Relaxed surfaces of Ti7NbN8 (Fm-3m)

Miller indices refer to the conventional cell with roughly a = 8.6 Å. A slab's termination, or an adsorbate's site, needn't be the most stable one. Unless it was free, the lattice is the bulk crystal's, which may come from another functional.

A (100) slab (24 N, 3 Nb and 21 Ti atoms), relaxed in r2SCAN with the first 16 atoms held:
48
Lattice="6.021 0 0 0 6.021 0 0 0 25.4571" pbc="T T F"
Nb 0 0 11.648
Ti 3.011 0 11.648
N 1.529 1.529 11.648
N 4.492 1.529 11.648
Ti 0 3.011 11.648
Ti 3.011 3.011 11.648
N 1.529 4.492 11.648
N 4.492 4.492 11.648
N 3.011 3.011 13.743
N 0 0 13.81
N 3.011 0 13.776
Ti 1.505 1.505 13.776
Ti 4.516 1.505 13.776
N 0 3.011 13.776
Ti 1.505 4.516 13.776
Ti 4.516 4.516 13.776
N 1.488 1.488 7.331
N 4.533 1.488 7.331
N 1.488 4.533 7.331
N 4.533 4.533 7.331
Ti 0 0 7.516
Ti 3.011 0 7.531
Ti 0 3.011 7.531
Nb 3.011 3.011 7.527
N 0 0 9.47
N 3.011 0 9.519
Ti 1.508 1.508 9.539
Ti 4.513 1.508 9.539
N 0 3.011 9.519
Ti 1.508 4.513 9.539
Ti 4.513 4.513 9.539
N 3.011 3.011 9.557
Ti 0 0 15.877
Ti 3.011 0 15.872
N 1.477 1.477 15.911
N 4.544 1.477 15.911
Ti 0 3.011 15.872
Nb 3.011 3.011 15.924
N 1.477 4.544 15.911
N 4.544 4.544 15.911
Ti 1.512 1.512 17.903
Ti 4.51 1.512 17.903
Ti 1.512 4.51 17.903
Ti 4.51 4.51 17.903
N 3.011 0 18.05
N 0 3.011 18.05
N 0 0 18.058
N 3.011 3.011 18.169
